Relaxed structures from a DFT study of Mn on B's site at the intrinsic stacking fault on (111) in BN (F-43m)

They can include metastable forms and reference structures, such as a clean host or a free molecule. Learned potentials proposed many of the starting structures, and made any amorphous part.

A guest at one site (B131MnN132, charge -1, net moment 5 μB), relaxed in r2SCAN:
264
Lattice="7.6573 -4.4209 0 0 8.8419 0 0 0 22.9619" pbc="T T T"
N 2.553 -0.261 1.438
N 1.051 2.34 1.438
N 4.054 2.34 1.438
N 6.335 -2.198 1.533
N 0.01 0.005 1.529
N 5.096 0.005 1.529
N 7.623 0.033 1.533
N 6.428 2.223 1.533
N 2.553 4.41 1.529
N 5.139 4.454 1.533
N 1.264 6.584 1.533
N 3.841 6.584 1.533
B 7.622 -2.917 2.038
B 3.821 -0.784 2.038
B 5.141 1.503 2.038
B 1.232 3.7 2.038
B 3.873 3.7 2.038
B 1.285 8.058 2.038
B 5.105 -2.948 2.052
B 6.362 -0.726 2.053
Mn 2.553 1.473 2.078
B 6.401 3.695 2.053
B 0 5.894 2.052
B 2.553 5.872 2.053
N 5.105 -2.948 3.633
N 7.656 -2.941 3.633
N 3.823 -0.742 3.633
N 6.374 -0.733 3.629
N 5.106 1.48 3.633
N 1.27 3.681 3.633
N 3.836 3.681 3.633
N 6.388 3.688 3.629
N 0 5.894 3.633
N 2.553 5.886 3.629
N 1.282 8.1 3.633
N 2.553 1.473 3.925
B 6.385 -3.681 4.147
B 5.1 -1.473 4.147
B 7.656 -1.473 4.146
B 6.378 0.74 4.147
B 5.107 2.948 4.146
B 1.275 5.153 4.147
B 3.83 5.153 4.147
B 0.005 7.369 4.147
B 2.553 7.365 4.146
B 1.278 0.738 4.204
B 3.827 0.738 4.204
B 2.553 2.945 4.204
N 5.107 -1.475 5.726
N 6.384 0.735 5.726
N -0.001 2.947 5.726
N 5.106 2.947 5.726
N 7.655 2.946 5.726
N 1.277 5.16 5.726
N 3.829 5.16 5.726
N 6.379 5.156 5.726
N 2.553 7.367 5.726
N 1.251 0.722 5.773
N 3.854 0.722 5.773
N 2.553 2.976 5.773
B 3.83 -2.21 6.238
B 6.381 -2.212 6.238
B 6.381 2.209 6.238
B 0.002 4.421 6.238
B 5.104 4.421 6.238
B 1.275 6.632 6.238
B 2.553 -0.005 6.258
B 5.114 -0.005 6.258
B 1.273 2.212 6.258
B 3.833 2.212 6.258
B 2.553 4.431 6.258
B 7.649 4.415 6.258
N 3.83 -2.21 7.812
N 6.382 -2.212 7.812
N 2.553 -0.004 7.823
N 5.113 -0.005 7.824
N 1.274 2.212 7.823
N 3.832 2.212 7.823
N 6.381 2.209 7.812
N 0.002 4.421 7.812
N 2.553 4.43 7.824
N 5.104 4.421 7.812
N 7.649 4.416 7.824
N 1.276 6.632 7.812
B 5.105 -2.948 8.325
B 7.655 -2.949 8.331
B 3.831 -0.739 8.331
B 6.385 -0.739 8.331
B 2.553 1.473 8.332
B 5.108 1.472 8.331
B 1.276 3.687 8.331
B 3.829 3.687 8.331
B 6.378 3.682 8.331
B 0 5.894 8.325
B 2.553 5.898 8.331
B 1.274 8.103 8.331
N 5.105 -2.948 9.894
N 7.656 -2.948 9.897
N 3.83 -0.738 9.897
N 6.384 -0.739 9.897
N 2.553 1.473 9.897
N 5.106 1.473 9.897
N 1.276 3.685 9.897
N 3.829 3.685 9.897
N 6.379 3.682 9.897
N 0 5.894 9.894
N 2.553 5.897 9.897
N 1.275 8.104 9.897
B 2.553 -1.474 10.417
B 5.106 -1.475 10.416
B 1.276 0.736 10.416
B 3.83 0.736 10.416
B 6.382 0.736 10.416
B 0.001 2.947 10.417
B 2.553 2.948 10.416
B 5.105 2.947 10.417
B 7.656 2.946 10.416
B 1.276 5.159 10.416
B 3.829 5.159 10.416
B 6.38 5.157 10.416
N 6.381 -3.685 11.991
N 2.553 -1.474 11.992
N 5.106 -1.474 11.991
N 1.276 0.736 11.991
N 3.829 0.736 11.991
N 6.382 0.736 11.991
N 0.001 2.947 11.992
N 2.553 2.947 11.991
N 5.105 2.947 11.992
N 1.276 5.158 11.991
N 3.829 5.158 11.991
N 0 7.368 11.991
B 5.105 -2.948 12.517
B 1.276 -0.737 12.517
B 3.829 -0.737 12.517
B 6.382 -0.737 12.517
B 0 1.473 12.517
B 2.553 1.473 12.517
B 5.105 1.473 12.517
B 1.277 3.684 12.517
B 3.829 3.684 12.517
B 6.381 3.684 12.517
B 0 5.894 12.517
B 2.553 5.895 12.517
N 5.105 -2.948 14.088
N 1.276 -0.737 14.088
N 3.829 -0.737 14.088
N 6.381 -0.737 14.088
N 0 1.473 14.088
N 2.553 1.473 14.087
N 5.105 1.473 14.088
N 1.276 3.684 14.088
N 3.829 3.684 14.088
N 6.381 3.684 14.088
N 0 5.894 14.088
N 2.553 5.894 14.088
B 6.381 -3.684 14.611
B 2.553 -1.474 14.612
B 5.105 -1.474 14.611
B 1.277 0.737 14.611
B 3.829 0.737 14.611
B 6.381 0.736 14.611
B 0 2.947 14.612
B 2.553 2.947 14.611
B 5.105 2.947 14.612
B 1.276 5.157 14.611
B 3.829 5.157 14.611
B 0 7.368 14.611
N 6.381 -3.684 16.167
N 2.553 -1.474 16.167
N 5.105 -1.474 16.167
N 1.277 0.737 16.166
N 3.828 0.737 16.166
N 6.381 0.737 16.167
N 0 2.947 16.167
N 2.553 2.946 16.166
N 5.105 2.947 16.167
N 1.276 5.157 16.167
N 3.829 5.157 16.167
N 0 7.368 16.167
B 3.829 -2.211 16.69
B 6.381 -2.211 16.69
B 0.001 0 16.689
B 2.553 0 16.69
B 5.104 0 16.689
B 1.277 2.21 16.69
B 3.829 2.21 16.69
B 6.382 2.21 16.69
B 0 4.421 16.69
B 2.553 4.419 16.689
B 5.105 4.421 16.69
B 1.276 6.631 16.69
N 6.381 -2.21 18.243
N 0.002 0.001 18.24
N 2.553 0 18.244
N 5.103 0.001 18.24
N 1.277 2.21 18.244
N 3.829 2.21 18.244
N 6.382 2.211 18.243
N -0.001 4.421 18.243
N 2.553 4.418 18.24
N 5.106 4.421 18.243
N 1.277 6.63 18.243
N 3.829 6.63 18.243
B 5.105 -2.948 18.769
B 1.277 -0.737 18.769
B 3.828 -0.737 18.769
B 6.377 -0.735 18.765
B 0.001 1.473 18.769
B 2.553 1.473 18.773
B 5.105 1.473 18.769
B 1.276 3.683 18.769
B 3.829 3.683 18.769
B 6.386 3.686 18.765
B 0 5.894 18.769
B 2.553 5.889 18.765
N 5.105 -2.948 20.323
N 3.827 -0.739 20.319
N 6.372 -0.732 20.312
N 0 1.475 20.319
N 2.553 1.473 20.327
N 5.106 1.475 20.319
N 1.274 3.683 20.319
N 3.831 3.683 20.319
N 6.391 3.689 20.312
N 0 5.894 20.323
N 2.553 5.884 20.312
N 1.278 8.103 20.319
B 6.386 -3.681 20.847
B 5.1 -1.472 20.847
B 7.643 -1.466 20.835
B 6.377 0.74 20.847
B 5.119 2.955 20.835
B 1.275 5.152 20.847
B 3.83 5.152 20.847
B 0.006 7.37 20.847
B 2.553 7.351 20.835
B 1.277 0.736 20.855
B 3.829 0.736 20.855
B 2.553 2.947 20.855
N 6.386 -3.676 22.402
N 5.095 -1.474 22.402
N 7.626 -1.456 22.365
N 1.273 0.734 22.406
N 3.833 0.734 22.406
N 6.376 0.745 22.402
N 2.553 2.951 22.406
N 5.137 2.965 22.365
N 1.272 5.149 22.402
N 3.833 5.149 22.402
N 2.553 7.332 22.365
N 0.01 7.368 22.402
B 6.368 -2.201 22.926
B 0.007 0.004 22.933
B 2.553 -0.049 22.919
B 5.098 0.004 22.933
B 7.642 0.007 22.926
B 1.234 2.234 22.919
B 3.871 2.234 22.919
B 6.395 2.22 22.926
B 2.553 4.412 22.933
B 5.121 4.427 22.926
B 1.278 6.614 22.926
B 3.827 6.614 22.926

A guest at one site (B131MnN132, charge -1, net moment 5 μB), relaxed in r2SCAN:
264
Lattice="7.6573 -4.4209 0 0 8.8419 0 0 0 22.9619" pbc="T T T"
N 3.83 -2.211 1.549
N 6.382 -2.211 1.549
N 0.001 -0.001 1.549
N 2.553 0 1.549
N 5.106 -0.001 1.549
N 1.277 2.21 1.549
N 3.829 2.21 1.549
N 6.382 2.21 1.549
N 0.001 4.42 1.549
N 2.553 4.421 1.549
N 5.105 4.42 1.549
N 1.277 6.631 1.549
B 5.106 -2.948 2.069
B 1.277 -0.737 2.069
B 3.829 -0.737 2.069
B 6.382 -0.737 2.069
B 0.001 1.473 2.069
B 2.553 1.473 2.07
B 5.105 1.473 2.069
B 1.277 3.684 2.069
B 3.829 3.684 2.069
B 6.382 3.684 2.069
B 0.001 5.894 2.069
B 2.553 5.894 2.069
N 5.106 -2.948 3.625
N 1.277 -0.737 3.626
N 3.829 -0.737 3.626
N 6.382 -0.737 3.626
N 0.001 1.473 3.626
N 2.553 1.473 3.627
N 5.105 1.473 3.626
N 1.277 3.683 3.626
N 3.829 3.683 3.626
N 6.382 3.684 3.626
N 0.001 5.894 3.625
N 2.553 5.894 3.626
B 6.382 -3.684 4.148
B 2.553 -1.474 4.149
B 5.105 -1.474 4.148
B 6.382 0.737 4.148
B 0.001 2.947 4.149
B 5.105 2.947 4.149
B 1.277 5.157 4.148
B 3.829 5.157 4.148
B 0.001 7.368 4.148
B 1.277 0.737 4.15
B 3.829 0.737 4.15
B 2.553 2.947 4.15
N 6.382 -3.684 5.701
N 2.553 -1.474 5.703
N 5.105 -1.474 5.701
N 1.277 0.737 5.705
N 3.829 0.737 5.705
N 6.381 0.737 5.701
N 0.001 2.947 5.703
N 2.553 2.946 5.705
N 5.106 2.947 5.703
N 1.277 5.157 5.701
N 3.83 5.157 5.701
N 0.002 7.368 5.701
B 6.381 -2.21 6.226
B 0.001 0 6.228
B 2.553 0.001 6.233
B 5.106 0 6.228
B 7.656 0 6.226
B 1.278 2.21 6.233
B 3.829 2.21 6.233
B 6.383 2.211 6.226
B 2.553 4.42 6.228
B 5.107 4.421 6.226
B 1.278 6.629 6.226
B 3.829 6.629 6.226
N 6.378 -2.209 7.776
N 0 -0.001 7.779
N 2.553 -0.002 7.785
N 5.106 -0.001 7.779
N 7.654 0.001 7.776
N 1.276 2.211 7.785
N 3.831 2.211 7.785
N 6.385 2.212 7.776
N 2.553 4.421 7.779
N 5.109 4.422 7.776
N 1.277 6.627 7.776
N 3.829 6.627 7.776
B 5.106 -2.948 8.303
B 7.652 -2.944 8.304
B 3.83 -0.744 8.304
B 6.38 -0.736 8.306
B 2.553 1.473 8.328
B 5.112 1.477 8.304
B 1.271 3.687 8.304
B 3.835 3.687 8.304
B 6.384 3.685 8.306
B 0.001 5.894 8.303
B 2.553 5.892 8.306
B 1.277 8.098 8.304
N 7.639 -2.944 9.843
N 3.836 -0.756 9.843
N 5.125 1.477 9.843
N 1.264 3.698 9.843
N 3.843 3.698 9.843
N 1.271 8.086 9.843
N 5.106 -2.948 9.856
N 6.382 -0.737 9.862
N 2.553 1.473 9.887
N 6.382 3.684 9.862
N 0.001 5.894 9.856
N 2.553 5.895 9.862
B 2.553 -1.472 10.389
B 5.113 -1.485 10.394
B 1.224 0.706 10.385
B 3.882 0.706 10.385
B 6.395 0.735 10.394
B 0.003 2.946 10.389
B 5.104 2.946 10.389
B 7.65 2.936 10.394
B 2.553 3.008 10.385
B 1.272 5.169 10.394
B 3.835 5.169 10.394
B 6.369 5.156 10.394
N 1.035 0.597 11.867
N 4.071 0.597 11.867
N 2.553 3.226 11.867
N 2.553 -1.462 11.96
N 5.141 -1.513 11.972
N 6.433 0.726 11.972
N 0.011 2.941 11.96
N 5.095 2.941 11.96
N 7.623 2.907 11.972
N 6.33 5.147 11.972
N 1.26 5.207 11.972
N 3.846 5.207 11.972
B 7.62 -2.981 12.48
B 5.106 -2.948 12.501
B 3.878 -0.754 12.48
B 6.401 -0.748 12.493
B 5.144 1.44 12.48
Mn 2.553 1.473 12.518
B 1.287 3.733 12.48
B 3.82 3.733 12.48
B 6.363 3.673 12.493
B 0.001 5.894 12.501
B 2.553 5.916 12.493
B 1.229 8.088 12.48
N 5.106 -2.948 14.09
N 1.272 -0.735 14.086
N 3.835 -0.735 14.086
N 6.387 -0.74 14.082
N 0 1.467 14.086
N 5.106 1.467 14.086
N 1.282 3.687 14.086
N 3.825 3.687 14.086
N 6.377 3.681 14.082
N 0.001 5.894 14.09
N 2.553 5.9 14.082
N 2.553 1.473 14.372
B 2.553 -1.468 14.596
B 5.107 -1.473 14.606
B 6.382 0.735 14.606
B 0.006 2.944 14.596
B 5.1 2.944 14.596
B 1.279 5.158 14.606
B 3.828 5.158 14.606
B 6.382 5.156 14.606
B -0.001 7.369 14.606
B 1.278 0.737 14.664
B 3.829 0.737 14.664
B 2.553 2.946 14.664
N 2.553 -1.471 16.179
N 5.11 -1.475 16.182
N 1.253 0.722 16.23
N 3.854 0.722 16.23
N 6.385 0.733 16.182
N 0.003 2.945 16.179
N 5.103 2.945 16.179
N 7.654 2.946 16.182
N 2.553 2.975 16.23
N 1.278 5.162 16.182
N 3.828 5.162 16.182
N 6.379 5.154 16.182
B 3.831 -2.208 16.693
B 6.384 -2.213 16.693
B 2.553 -0.004 16.715
B 5.115 -0.006 16.715
B 1.274 2.212 16.715
B 3.832 2.212 16.715
B 6.38 2.208 16.693
B 0.004 4.42 16.693
B 2.553 4.431 16.715
B 5.103 4.42 16.693
B 7.649 4.415 16.715
B 1.276 6.633 16.693
N 3.83 -2.209 18.268
N 6.383 -2.212 18.268
N 2.553 -0.003 18.28
N 5.114 -0.005 18.281
N 1.274 2.212 18.28
N 3.832 2.212 18.28
N 6.381 2.209 18.268
N 0.003 4.42 18.268
N 2.553 4.43 18.281
N 5.104 4.42 18.268
N 7.65 4.416 18.281
N 1.276 6.633 18.268
B 5.106 -2.948 18.781
B 7.656 -2.949 18.789
B 3.832 -0.739 18.789
B 6.386 -0.739 18.787
B 2.553 1.473 18.79
B 5.108 1.472 18.789
B 1.277 3.687 18.789
B 3.829 3.687 18.789
B 6.378 3.682 18.787
B 0.001 5.894 18.781
B 2.553 5.899 18.787
B 1.275 8.103 18.789
N 5.106 -2.948 20.351
N 3.831 -0.738 20.355
N 6.385 -0.739 20.354
N 0 1.473 20.355
N 2.553 1.473 20.355
N 5.107 1.473 20.355
N 1.277 3.685 20.355
N 3.83 3.685 20.355
N 6.379 3.682 20.354
N 0.001 5.894 20.351
N 2.553 5.897 20.354
N 1.276 8.104 20.355
B 2.553 -1.473 20.871
B 5.107 -1.475 20.869
B 1.276 0.736 20.87
B 3.83 0.736 20.87
B 6.383 0.736 20.869
B 0.001 2.947 20.871
B 2.553 2.948 20.87
B 5.105 2.947 20.871
B 1.277 5.159 20.869
B 3.829 5.159 20.869
B 6.381 5.157 20.869
B 0 7.367 20.869
N 6.381 -3.685 22.432
N 2.553 -1.474 22.433
N 5.106 -1.474 22.432
N 1.277 0.736 22.433
N 3.83 0.736 22.433
N 6.383 0.736 22.432
N 0.001 2.947 22.433
N 2.553 2.947 22.433
N 5.105 2.947 22.433
N 1.277 5.158 22.432
N 3.83 5.158 22.432
N 0 7.367 22.432
B 3.83 -2.211 22.951
B 6.382 -2.211 22.951
B 0 -0.001 22.95
B 2.553 0 22.951
B 5.106 -0.001 22.95
B 1.277 2.21 22.951
B 3.829 2.21 22.951
B 6.382 2.21 22.951
B 0.001 4.421 22.951
B 2.553 4.421 22.95
B 5.105 4.421 22.951
B 1.277 6.631 22.951

A guest at one site (B131MnN132, charge -1, net moment 5 μB), relaxed in r2SCAN:
264
Lattice="7.6573 -4.4209 0 0 8.8419 0 0 0 22.9619" pbc="T T T"
N 3.829 -2.21 1.541
N 6.382 -2.211 1.542
N 0.001 0 1.541
N 2.553 0 1.541
N 5.105 0 1.541
N 1.277 2.21 1.541
N 3.829 2.21 1.542
N 6.382 2.211 1.541
N 0.001 4.421 1.541
N 2.553 4.421 1.541
N 5.106 4.421 1.541
N 1.277 6.632 1.542
B 5.105 -2.947 2.065
B 1.277 -0.736 2.065
B 3.828 -0.736 2.063
B 6.382 -0.737 2.065
B 0.001 1.473 2.065
B 2.553 1.473 2.065
B 5.106 1.474 2.065
B 1.277 3.683 2.063
B 3.829 3.684 2.065
B 6.383 3.685 2.063
B 0.001 5.894 2.065
B 2.553 5.894 2.065
N 5.105 -2.947 3.618
N 1.277 -0.736 3.619
N 3.827 -0.736 3.615
N 6.381 -0.736 3.618
N 0.001 1.473 3.619
N 2.553 1.473 3.619
N 5.106 1.474 3.618
N 1.277 3.682 3.615
N 3.83 3.684 3.618
N 6.384 3.685 3.615
N 0.001 5.894 3.618
N 2.553 5.894 3.618
B 6.382 -3.684 4.144
B 2.553 -1.473 4.144
B 5.101 -1.471 4.14
B 1.277 0.737 4.148
B 3.829 0.737 4.144
B 6.382 0.737 4.144
B 0.001 2.947 4.144
B 2.553 2.947 4.144
B 5.11 2.95 4.14
B 1.277 5.153 4.14
B 3.829 5.158 4.144
B 0.001 7.369 4.144
N 6.381 -3.682 5.694
N 5.096 -1.468 5.687
N 7.656 -1.474 5.694
N 1.277 0.737 5.702
N 3.83 0.739 5.694
N 6.382 0.737 5.698
N 2.555 2.947 5.694
N 5.115 2.953 5.687
N 1.277 5.147 5.687
N 3.829 5.158 5.698
N 0.002 7.367 5.694
N 2.551 7.367 5.694
B 6.367 -2.202 6.211
B 0.001 0 6.23
B 2.553 0 6.23
B 5.101 0.004 6.222
B 1.277 2.21 6.23
B 3.843 2.219 6.211
B 6.387 2.212 6.222
B -0.001 4.415 6.222
B 2.554 4.415 6.222
B 5.11 4.425 6.222
B 1.277 6.615 6.211
B 3.824 6.633 6.222
N 6.35 -2.192 7.74
N 3.861 2.228 7.74
N 1.277 6.595 7.74
N 2.557 -0.002 7.782
N 5.1 0.008 7.777
N 7.653 -0.009 7.777
N 1.277 2.215 7.782
N 6.391 2.211 7.777
N 2.558 4.412 7.777
N 5.111 4.429 7.777
N 7.654 4.419 7.782
N 3.819 6.632 7.777
B 5.091 -2.937 8.301
B 7.615 -2.923 8.295
B 3.822 -0.733 8.309
B 6.366 -0.73 8.301
B 2.595 1.498 8.295
B 5.119 1.484 8.301
B 1.277 3.676 8.309
B 3.845 3.691 8.301
B 6.389 3.688 8.309
B 0.002 5.877 8.301
B 2.551 5.877 8.301
B 1.277 8.056 8.295
N 7.431 -2.816 9.777
N 2.78 1.604 9.777
N 1.277 7.843 9.777
N 3.82 -0.731 9.866
N 6.346 -0.703 9.869
N 7.646 1.426 9.869
N 5.153 1.487 9.869
N 1.277 3.673 9.866
N 3.864 3.718 9.869
N 6.391 3.69 9.866
N 2.565 5.847 9.869
N 5.058 5.908 9.869
B 6.345 -3.651 10.379
B 5.086 -1.462 10.393
B 7.611 -1.459 10.379
Mn 1.277 0.737 10.42
B 6.382 0.737 10.391
B 3.865 0.77 10.379
B 2.6 2.962 10.379
B 5.125 2.958 10.393
B 1.277 5.135 10.393
B 3.829 5.158 10.391
B 0.012 7.32 10.379
B 2.542 7.32 10.379
N 6.381 -3.679 11.987
N 5.101 -1.471 11.981
N 7.653 -1.476 11.987
N 3.83 0.742 11.987
N 6.382 0.737 11.984
N 2.558 2.945 11.987
N 5.109 2.95 11.981
N 1.277 5.153 11.981
N 3.829 5.158 11.984
N 0.005 7.365 11.987
N 2.548 7.365 11.987
N 1.277 0.737 12.267
B 5.105 -2.947 12.507
B 3.824 -0.734 12.502
B 6.381 -0.737 12.507
B 5.106 1.474 12.507
B 1.277 3.679 12.502
B 3.83 3.684 12.507
B 6.386 3.687 12.502
B 0.001 5.894 12.507
B 2.553 5.894 12.507
B 1.277 -0.737 12.568
B 0 1.474 12.568
B 2.553 1.474 12.568
N 5.101 -2.945 14.096
N 7.634 -2.934 14.147
N 3.825 -0.734 14.097
N 6.377 -0.734 14.096
N 2.576 1.487 14.147
N 5.11 1.476 14.096
N 1.277 3.679 14.097
N 3.834 3.687 14.096
N 6.386 3.687 14.097
N 0 5.889 14.096
N 2.553 5.889 14.096
N 1.277 8.078 14.147
B 6.375 -3.68 14.628
B 5.101 -1.471 14.611
B 7.651 -1.47 14.628
B 1.277 0.737 14.638
B 3.836 0.741 14.628
B 6.382 0.737 14.612
B 5.11 2.95 14.611
B 2.56 2.951 14.628
B 1.277 5.153 14.611
B 3.829 5.158 14.612
B 0 7.36 14.628
B 2.553 7.36 14.628
N 2.558 -1.477 16.194
N 5.106 -1.474 16.185
N 1.277 0.737 16.199
N 3.835 0.735 16.194
N 6.382 0.737 16.185
N 5.105 2.947 16.185
N 7.653 2.943 16.194
N 0 2.954 16.194
N 2.554 2.954 16.194
N 1.277 5.158 16.185
N 3.829 5.158 16.185
N 6.376 5.155 16.194
B 3.831 -2.212 16.703
B 6.38 -2.21 16.703
B 2.556 -0.002 16.706
B 5.108 -0.001 16.703
B 1.277 2.214 16.706
B 3.831 2.211 16.703
B 6.38 2.209 16.703
B 0.001 4.423 16.703
B 2.553 4.423 16.703
B 5.103 4.42 16.703
B 7.655 4.419 16.706
B 1.277 6.63 16.703
N 3.831 -2.211 18.27
N 6.381 -2.21 18.27
N 2.554 -0.001 18.271
N 5.107 -0.001 18.27
N 1.277 2.212 18.271
N 3.83 2.211 18.27
N 6.38 2.21 18.27
N 0.001 4.423 18.27
N 2.553 4.423 18.27
N 5.104 4.42 18.27
N 1.277 6.631 18.27
N 0 8.841 18.271
B 5.106 -2.948 18.786
B 1.277 -0.737 18.786
B 3.831 -0.738 18.786
B 6.382 -0.737 18.786
B 0 1.474 18.786
B 2.554 1.474 18.786
B 5.106 1.473 18.786
B 1.277 3.686 18.786
B 3.829 3.684 18.786
B 6.38 3.683 18.786
B 0 5.895 18.786
B 2.554 5.895 18.786
N 5.106 -2.948 20.349
N 1.277 -0.737 20.349
N 3.83 -0.737 20.349
N 6.382 -0.737 20.349
N 0.001 1.474 20.349
N 2.553 1.474 20.349
N 5.105 1.473 20.349
N 1.277 3.685 20.349
N 3.829 3.684 20.349
N 6.381 3.684 20.349
N 0.001 5.895 20.349
N 2.553 5.895 20.349
B 6.382 -3.684 20.867
B 2.553 -1.474 20.867
B 5.106 -1.474 20.867
B 1.277 0.737 20.866
B 3.829 0.737 20.867
B 6.382 0.737 20.867
B 0.001 2.947 20.867
B 2.553 2.947 20.867
B 5.105 2.947 20.867
B 1.277 5.158 20.867
B 3.829 5.158 20.867
B 0.001 7.368 20.867
N 6.382 -3.684 22.427
N 2.553 -1.474 22.427
N 5.106 -1.474 22.427
N 1.277 0.737 22.426
N 3.829 0.737 22.427
N 6.382 0.737 22.426
N 0.001 2.947 22.427
N 2.553 2.947 22.427
N 5.105 2.947 22.427
N 1.277 5.158 22.427
N 3.829 5.158 22.426
N 0.001 7.368 22.427
B 3.829 -2.21 22.947
B 6.382 -2.21 22.947
B 0.001 0 22.947
B 2.553 0 22.947
B 5.106 0 22.947
B 1.277 2.21 22.947
B 3.829 2.21 22.947
B 6.382 2.21 22.947
B 0.001 4.421 22.947
B 2.553 4.421 22.947
B 5.106 4.421 22.947
B 1.277 6.632 22.947
